Relaxed structures from a DFT study of Ti on Si's site at the I3 (T2) stacking fault on (0001) in Si (P63/mmc)

They can include metastable forms, forms that only their symmetry keeps from distorting, and reference structures, such as a clean host or a free molecule. Many lattices were held, and may come from another functional. Learned potentials proposed many of the starting structures, and made any amorphous part.

A periodic cell with the fault and a point defect at one site (239 Si and 1 Ti atoms), relaxed in r2SCAN:
240
Lattice="11.487 -6.632 0 0 13.264 0 0 0 31.6319" pbc="T T T"
Si 9.57 -3.315 0.022
Si 0.001 0 0.017
Si 7.659 0.001 0.018
Si 9.576 3.317 0.022
Si -0.001 6.635 0.022
Si 3.829 6.631 0.017
Si 7.66 6.635 0.022
Si 1.914 9.945 0.022
Si 5.745 9.946 0.023
Si 3.83 -0.142 2.329
Si 1.791 3.388 2.329
Si 5.869 3.39 2.328
Si 9.554 -3.313 2.392
Si 7.661 0 2.388
Si 11.476 0.017 2.391
Si 9.592 3.319 2.391
Si 3.828 6.635 2.388
Si 7.668 6.649 2.391
Si 11.485 6.631 2.388
Si 1.907 9.931 2.392
Si 5.753 9.931 2.392
Si 7.659 -4.42 3.2
Si 11.457 -4.424 3.196
Si 5.763 -1.13 3.196
Si 9.574 -1.104 3.192
Ti 3.831 2.213 3.174
Si 7.69 2.21 3.196
Si 9.571 5.528 3.192
Si 1.902 5.555 3.196
Si 5.756 5.556 3.196
Si 0 8.843 3.199
Si 3.83 8.845 3.192
Si 1.897 12.135 3.196
Si 7.658 -4.42 5.565
Si 11.485 -4.418 5.565
Si 1.916 -1.107 5.565
Si 5.743 -1.107 5.566
Si 9.573 -1.104 5.562
Si 7.66 2.214 5.566
Si 1.912 5.528 5.566
Si 5.746 5.528 5.566
Si 9.572 5.528 5.562
Si 0 8.844 5.565
Si 3.83 8.844 5.562
Si 3.829 2.212 5.672
Si 5.743 -3.316 6.366
Si 9.571 -3.314 6.365
Si 0 0.001 6.362
Si 3.829 -0.019 6.388
Si 7.659 0.001 6.362
Si 1.897 3.326 6.388
Si 5.76 3.326 6.389
Si 9.574 3.318 6.365
Si -0.001 6.634 6.365
Si 3.829 6.633 6.362
Si 7.658 6.634 6.365
Si 1.915 9.948 6.365
Si 5.743 -3.317 8.735
Si 9.571 -3.315 8.734
Si 0.001 0.001 8.733
Si 7.657 0.001 8.733
Si 11.485 0.001 8.734
Si 9.574 3.317 8.734
Si 3.829 6.631 8.733
Si 7.659 6.633 8.734
Si 1.915 9.947 8.734
Si 3.829 -0.012 8.753
Si 1.903 3.323 8.753
Si 5.754 3.322 8.753
Si 7.658 -4.421 9.532
Si 11.481 -4.423 9.54
Si 5.749 -1.109 9.541
Si 9.572 -1.104 9.532
Si 3.829 2.211 9.531
Si 7.664 2.21 9.54
Si 1.913 5.533 9.54
Si 5.745 5.533 9.54
Si 9.573 5.528 9.532
Si 0 8.843 9.532
Si 3.829 8.842 9.532
Si 1.91 12.155 9.54
Si 7.658 -4.422 11.903
Si 11.485 -4.423 11.908
Si 5.746 -1.106 11.909
Si 9.573 -1.105 11.903
Si 3.829 2.211 11.901
Si 7.66 2.209 11.908
Si 1.915 5.53 11.908
Si 5.743 5.529 11.908
Si 9.572 5.526 11.903
Si 0 8.843 11.902
Si 3.829 8.843 11.903
Si 1.912 12.158 11.908
Si 5.744 -3.317 12.699
Si 9.571 -3.316 12.698
Si 3.829 0 12.696
Si 7.66 -0.001 12.702
Si 1.914 3.316 12.696
Si 5.743 3.316 12.697
Si 9.574 3.316 12.698
Si -0.001 6.633 12.698
Si 3.829 6.634 12.701
Si 7.659 6.632 12.698
Si 11.485 6.631 12.701
Si 1.914 9.947 12.698
Si 5.744 -3.317 15.049
Si 9.572 -3.316 15.048
Si 0 -0.001 15.05
Si 3.829 0 15.046
Si 1.915 3.316 15.046
Si 5.744 3.316 15.046
Si 9.573 3.316 15.047
Si 0 6.632 15.048
Si 3.829 6.633 15.05
Si 7.659 6.632 15.048
Si 1.915 9.947 15.047
Si 7.659 -0.001 15.05
Si 9.572 -5.527 15.841
Si 3.829 -2.211 15.84
Si 7.658 -2.212 15.842
Si 1.915 1.105 15.839
Si 5.743 1.105 15.84
Si 9.573 1.105 15.841
Si 0 4.421 15.839
Si 3.829 4.421 15.839
Si 7.658 4.421 15.839
Si 1.914 7.737 15.841
Si 5.744 7.737 15.842
Si 0 11.052 15.841
Si 9.573 -5.527 18.212
Si 3.829 -2.211 18.211
Si 7.658 -2.211 18.213
Si 1.915 1.105 18.21
Si 5.743 1.105 18.211
Si 9.572 1.105 18.212
Si 0 4.421 18.21
Si 3.829 4.421 18.21
Si 7.658 4.421 18.21
Si 1.914 7.736 18.212
Si 5.744 7.737 18.212
Si 0 11.053 18.211
Si 5.743 -3.316 19.005
Si 9.573 -3.317 19.004
Si 0.001 0 19.003
Si 3.829 -0.001 19.004
Si 7.658 0 19.004
Si 1.915 3.315 19.003
Si 5.744 3.316 19.004
Si 9.573 3.316 19.004
Si 0 6.631 19.004
Si 3.829 6.631 19.004
Si 7.658 6.631 19.004
Si 1.915 9.947 19.004
Si 5.743 -3.316 21.354
Si 9.573 -3.317 21.353
Si 0 -0.001 21.353
Si 3.829 -0.001 21.353
Si 7.657 -0.001 21.354
Si 1.915 3.315 21.353
Si 5.743 3.315 21.353
Si 9.572 3.315 21.353
Si 0 6.631 21.353
Si 3.829 6.631 21.353
Si 7.658 6.631 21.353
Si 1.914 9.947 21.353
Si 7.658 -4.422 22.146
Si 1.915 -1.106 22.147
Si 5.743 -1.106 22.148
Si 9.572 -1.106 22.145
Si 0 2.21 22.146
Si 3.829 2.21 22.147
Si 7.658 2.21 22.147
Si 1.914 5.525 22.147
Si 5.744 5.526 22.147
Si 9.573 5.526 22.145
Si 0 8.842 22.145
Si 3.829 8.842 22.145
Si 7.658 -4.422 24.514
Si 1.916 -1.106 24.516
Si 5.743 -1.106 24.517
Si 9.573 -1.106 24.514
Si 0 2.211 24.516
Si 3.829 2.21 24.516
Si 7.658 2.211 24.516
Si 1.914 5.526 24.516
Si 5.745 5.526 24.516
Si 9.573 5.526 24.513
Si 0 8.842 24.514
Si 3.83 8.842 24.514
Si 9.571 -3.316 25.312
Si 3.829 0 25.316
Si 7.659 -0.001 25.311
Si 1.915 3.315 25.315
Si 5.743 3.315 25.315
Si 9.574 3.316 25.312
Si -0.001 6.632 25.312
Si 3.829 6.632 25.31
Si 7.659 6.632 25.312
Si 1.915 9.946 25.312
Si 5.743 9.946 25.313
Si -0.001 13.263 25.31
Si 9.57 -3.315 27.679
Si 3.829 -0.001 27.684
Si 7.662 -0.002 27.677
Si 11.485 0.001 27.68
Si 1.915 3.314 27.684
Si 5.743 3.315 27.684
Si 9.576 3.317 27.679
Si 3.829 6.635 27.676
Si 7.66 6.634 27.679
Si 11.484 6.629 27.676
Si 1.914 9.944 27.679
Si 5.744 9.945 27.68
Si 7.658 -4.421 28.482
Si 11.483 -4.424 28.472
Si 5.749 -1.108 28.473
Si 9.574 -1.106 28.483
Si 3.83 2.21 28.49
Si 7.663 2.208 28.472
Si 1.915 5.531 28.472
Si 5.744 5.532 28.472
Si 9.572 5.526 28.482
Si 0.001 8.842 28.482
Si 3.829 8.843 28.483
Si 1.91 12.155 28.472
Si 11.475 -4.425 30.837
Si 5.755 -1.113 30.838
Si 7.671 2.207 30.837
Si 1.913 5.538 30.837
Si 5.746 5.539 30.837
Si 1.906 12.15 30.837
Si 7.659 -4.42 30.852
Si 9.574 -1.105 30.852
Si 3.83 2.21 30.865
Si 9.572 5.528 30.852
Si 0.001 8.843 30.851
Si 3.83 8.843 30.853
Si 3.83 -0.026 31.619
Si 1.893 3.328 31.618
Si 5.766 3.329 31.618

A periodic cell with the fault and a point defect at one site (239 Si and 1 Ti atoms), relaxed in r2SCAN:
240
Lattice="11.487 -6.632 0 0 13.264 0 0 0 31.6319" pbc="T T T"
Si 5.743 -3.316 0.024
Si 9.555 -3.29 0.027
Si 3.86 0.003 0.028
Si 7.658 0 0.031
Si 1.933 3.342 0.027
Si 5.745 3.317 0.024
Si 9.56 3.288 0.027
Si 0 6.632 0.024
Si 3.829 6.632 0.031
Si 7.627 6.635 0.028
Si 1.928 9.92 0.027
Ti -0.001 13.263 0.006
Si 5.744 -3.317 2.394
Si 9.574 -3.313 2.397
Si 3.831 -0.002 2.397
Si 7.658 -0.001 2.397
Si 1.914 3.32 2.397
Si 5.744 3.316 2.394
Si 9.569 3.316 2.397
Si 0 6.633 2.394
Si 3.829 6.633 2.397
Si 7.656 6.63 2.397
Si 1.917 9.948 2.397
Si 0.001 0.001 2.504
Si 7.659 -4.421 3.194
Si 1.932 -1.114 3.22
Si 5.745 -1.106 3.196
Si 9.573 -1.104 3.196
Si 0.001 2.231 3.22
Si 3.83 2.211 3.193
Si 7.657 2.209 3.196
Si 1.915 5.529 3.196
Si 5.742 5.526 3.197
Si 9.557 5.518 3.22
Si 0 8.843 3.193
Si 3.83 8.843 3.197
Si 7.66 -4.422 5.565
Si 1.926 -1.111 5.585
Si 5.745 -1.107 5.566
Si 9.573 -1.104 5.566
Si 0.001 2.224 5.585
Si 3.828 2.21 5.565
Si 7.656 2.209 5.566
Si 1.914 5.529 5.566
Si 5.742 5.525 5.566
Si 9.562 5.521 5.585
Si 0 8.845 5.565
Si 3.83 8.842 5.566
Si 5.745 -3.317 6.364
Si 9.568 -3.312 6.372
Si 0 0 6.362
Si 3.836 0.001 6.372
Si 7.658 -0.001 6.364
Si 1.919 3.321 6.372
Si 5.742 3.315 6.365
Si 9.57 3.31 6.372
Si 0 6.634 6.364
Si 3.829 6.632 6.364
Si 7.651 6.633 6.372
Si 1.916 9.942 6.372
Si 5.743 -3.316 8.733
Si 9.569 -3.316 8.738
Si 0 0 8.731
Si 3.831 0.002 8.738
Si 7.658 0 8.732
Si 1.917 3.316 8.738
Si 5.743 3.316 8.733
Si 9.573 3.313 8.738
Si 0 6.632 8.733
Si 3.828 6.632 8.733
Si 7.655 6.634 8.739
Si 1.913 9.945 8.738
Si 7.656 -4.421 9.536
Si 1.914 -1.105 9.53
Si 5.745 -1.106 9.532
Si 9.572 -1.104 9.532
Si 0 2.21 9.53
Si 3.831 2.211 9.536
Si 7.657 2.21 9.533
Si 1.914 5.528 9.532
Si 5.742 5.526 9.533
Si 9.572 5.526 9.53
Si 0 8.84 9.536
Si 3.83 8.842 9.533
Si 7.657 -4.421 11.905
Si 1.914 -1.106 11.9
Si 5.744 -1.107 11.902
Si 9.573 -1.105 11.902
Si 0 2.21 11.9
Si 3.829 2.211 11.905
Si 7.657 2.21 11.902
Si 1.914 5.527 11.902
Si 5.743 5.526 11.902
Si 9.572 5.526 11.9
Si 0 8.841 11.905
Si 3.829 8.842 11.902
Si 5.743 -3.316 12.697
Si 9.573 -3.316 12.694
Si -0.001 -0.001 12.694
Si 3.829 -0.001 12.695
Si 7.658 -0.001 12.695
Si 1.913 3.316 12.694
Si 5.743 3.315 12.697
Si 9.571 3.316 12.695
Si -0.001 6.631 12.697
Si 3.828 6.631 12.695
Si 7.657 6.631 12.695
Si 1.914 9.948 12.695
Si 5.744 -3.316 15.046
Si 9.573 -3.316 15.044
Si 0 0 15.044
Si 3.829 0 15.044
Si 7.658 0 15.044
Si 1.915 3.316 15.044
Si 5.744 3.316 15.046
Si 9.573 3.316 15.044
Si 0 6.632 15.046
Si 3.829 6.632 15.045
Si 7.658 6.632 15.044
Si 1.915 9.948 15.044
Si 9.573 -5.527 15.837
Si 3.829 -2.211 15.837
Si 7.659 -2.211 15.837
Si 1.914 1.105 15.837
Si 5.743 1.105 15.837
Si 9.572 1.105 15.837
Si 0 4.421 15.837
Si 3.828 4.421 15.837
Si 7.658 4.421 15.838
Si 1.915 7.738 15.837
Si 5.744 7.737 15.838
Si 0 11.053 15.837
Si 9.573 -5.527 18.208
Si 3.829 -2.21 18.208
Si 7.659 -2.211 18.208
Si 1.915 1.105 18.208
Si 5.744 1.105 18.208
Si 9.573 1.106 18.208
Si 0 4.421 18.208
Si 3.829 4.421 18.208
Si 7.659 4.422 18.208
Si 1.915 7.738 18.208
Si 5.744 7.737 18.208
Si 0.001 11.054 18.208
Si 5.744 -3.316 18.999
Si 9.573 -3.316 19.001
Si 0.001 0 19.002
Si 3.829 0 19.001
Si 7.659 0 19
Si 1.915 3.316 19.001
Si 5.744 3.316 19
Si 9.573 3.316 19.001
Si 0.001 6.632 18.999
Si 3.83 6.632 19
Si 7.659 6.632 19.002
Si 1.915 9.949 19.001
Si 5.744 -3.315 21.349
Si 7.659 0.001 21.349
Si 5.744 3.316 21.349
Si 0.001 6.632 21.348
Si 3.83 6.632 21.349
Si 9.574 -3.315 21.351
Si 0.001 0 21.352
Si 3.829 0 21.351
Si 1.914 3.317 21.351
Si 9.572 3.317 21.351
Si 7.659 6.631 21.352
Si 1.916 9.949 21.351
Si 7.658 -4.42 22.141
Si 1.915 -1.105 22.147
Si 5.745 -1.105 22.143
Si 9.573 -1.104 22.143
Si 0.001 2.211 22.146
Si 3.83 2.212 22.141
Si 7.658 2.211 22.143
Si 1.915 5.528 22.143
Si 5.743 5.526 22.143
Si 9.574 5.527 22.147
Si 0.001 8.842 22.141
Si 3.831 8.843 22.143
Si 7.655 -4.418 24.509
Si 1.915 -1.105 24.517
Si 5.747 -1.106 24.512
Si 9.572 -1.101 24.512
Si 0.001 2.211 24.517
Si 3.833 2.214 24.509
Si 7.656 2.21 24.512
Si 1.916 5.53 24.512
Si 5.742 5.526 24.512
Si 9.574 5.527 24.517
Si 0.001 8.839 24.508
Si 3.833 8.841 24.512
Si 5.743 -3.315 25.314
Si 9.569 -3.312 25.304
Si 0.001 0.001 25.322
Si 3.834 0.003 25.304
Si 7.658 0.001 25.314
Si 1.92 3.319 25.304
Si 5.745 3.317 25.315
Si 9.573 3.311 25.304
Si 0.001 6.631 25.314
Si 3.83 6.632 25.314
Si 7.654 6.635 25.304
Si 1.916 9.943 25.304
Si 5.744 -3.316 27.684
Si 9.563 -3.307 27.669
Si 0.001 0.001 27.696
Si 3.841 0.005 27.669
Si 7.658 0.001 27.683
Si 1.924 3.325 27.669
Si 5.744 3.317 27.684
Si 9.57 3.304 27.669
Si 0 6.632 27.684
Si 3.83 6.632 27.684
Si 7.647 6.636 27.669
Si 1.918 9.936 27.669
Si 9.551 5.514 28.45
Si 7.659 -4.421 28.481
Si 1.937 -1.118 28.45
Si 5.747 -1.105 28.486
Si 9.572 -1.102 28.485
Si 0.001 2.237 28.45
Si 3.829 2.211 28.481
Si 7.657 2.209 28.486
Si 1.916 5.531 28.486
Si 5.742 5.527 28.486
Si 0.001 8.844 28.481
Si 3.832 8.841 28.486
Si 2.04 -1.177 30.793
Si 0.001 2.354 30.793
Si 9.447 5.455 30.792
Si 7.657 -4.42 30.852
Si 5.763 -1.108 30.855
Si 9.564 -1.087 30.855
Si 3.832 2.212 30.852
Si 7.647 2.195 30.855
Si 1.922 5.545 30.855
Si 5.724 5.525 30.856
Si 0.001 8.841 30.852
Si 3.841 8.826 30.855
